Relaxed surfaces of CuBi (Pmma)

Miller indices refer to the conventional cell with roughly a = 5.2 Å, b = 4.2 Å, c = 7.9 Å. A slab's termination, or an adsorbate's site, needn't be the most stable one. Unless it was free, the lattice is the bulk crystal's, which may come from another functional.

A (001) slab with OH added as an adsorbate (Bi8Cu8HO), relaxed in RPBE with the first 10 atoms held:
18
Lattice="4.2168 5.1204 0 -4.2168 5.1204 0 0 0 19.6637" pbc="T T F"
Bi 0 3.84 5.995
Bi 0 8.961 5.995
Bi -2.108 6.4 6.457
Bi 2.108 6.4 6.457
Cu -2.108 3.84 7.948
Cu 2.108 3.84 7.948
Cu 0 0 8.582
Cu 0 2.56 8.582
Cu 0 5.12 8.582
Cu 0 7.681 8.582
Cu -2.107 6.405 9.244
Cu 2.108 6.404 9.187
Bi -2.104 3.679 10.697
Bi 2.098 4.014 10.702
Bi 0.16 1.276 11.288
Bi -0.185 6.413 11.313
O -2.097 6.599 12.918
H -2.083 5.961 13.653

A (001) slab with OH added as an adsorbate (Bi8Cu8HO), relaxed in RPBE with the first 10 atoms held:
18
Lattice="4.2168 5.1204 0 -4.2168 5.1204 0 0 0 19.6637" pbc="T T F"
Bi 0 3.84 5.995
Bi 0 8.961 5.995
Bi -2.108 6.4 6.457
Bi 2.108 6.4 6.457
Cu -2.108 3.84 7.948
Cu 2.108 3.84 7.948
Cu 0 0 8.582
Cu 0 2.56 8.582
Cu 0 5.12 8.582
Cu 0 7.681 8.582
Cu -2.101 6.435 9.233
Cu 2.116 6.366 9.233
Bi -2.281 3.84 10.702
Bi 0.022 1.483 11.16
Bi 0.022 6.197 11.16
Bi 2.431 3.84 11.364
O 2.055 3.84 13.53
H 2.88 3.84 14.046
